Relaxed point defects in ScHf2N2 (Immm)

Each is one defect in a periodic cell, named by the atoms that it adds and removes. Nearby atoms may have rearranged, and its site needn't be the most stable one. Unless it was free, the lattice is the bulk crystal's, which may come from another functional.

Ti in place of one Hf atom (Hf19N20Sc10Ti), relaxed in PBEsol:
50
Lattice="-3.2247 8.8707 0 -4.8371 -6.6531 -4.8061 -8.0618 -2.2177 4.8061" pbc="T T T"
N -6.45 -2.218 -3.197
N -9.654 2.22 -3.195
N -6.469 2.216 -3.195
Hf -6.437 -4.449 -3.072
Hf -9.661 0.016 -3.078
Hf -6.461 0.013 -3.075
Hf -6.464 4.418 -3.074
Ti -8.062 2.217 -1.841
Hf -8.052 -6.651 -1.719
Hf -11.284 -2.212 -1.718
Hf -8.059 -2.205 -1.712
Hf -4.84 -2.228 -1.712
Hf -4.848 2.215 -1.718
N -11.288 -4.433 -1.594
N -8.05 -4.43 -1.595
N -11.279 0.006 -1.603
N -4.845 -0.004 -1.601
N -8.063 0.053 -1.604
N -8.062 4.383 -1.601
N -4.849 4.429 -1.595
Sc -12.9 -4.439 0.006
Sc -9.675 -4.444 0.004
Sc -12.903 0.004 0.001
Sc -9.666 0.035 -0.005
Sc -6.458 0.037 -0.006
Sc -3.221 0.007 0.003
Sc -9.662 4.4 -0.003
Sc -6.459 4.402 -0.002
Sc -3.225 4.43 0.007
N -11.29 -4.443 1.607
N -11.289 -0.002 1.601
N -8.062 0.006 1.592
N -4.835 0.002 1.6
N -11.287 4.433 1.603
N -8.059 4.431 1.595
N -4.835 4.441 1.607
Hf -11.289 -2.219 1.722
Hf -8.062 -2.218 1.717
Hf -11.288 2.214 1.729
Hf -8.061 2.218 1.724
Hf -4.834 2.219 1.73
Hf -8.06 6.655 1.717
Hf -9.679 -4.439 3.088
Hf -9.676 -0.001 3.083
Hf -6.447 0 3.082
Hf -9.673 4.437 3.085
N -9.674 -2.218 3.203
N -6.449 -2.217 3.201
N -9.672 2.218 3.213
Sc -8.062 -2.214 4.802
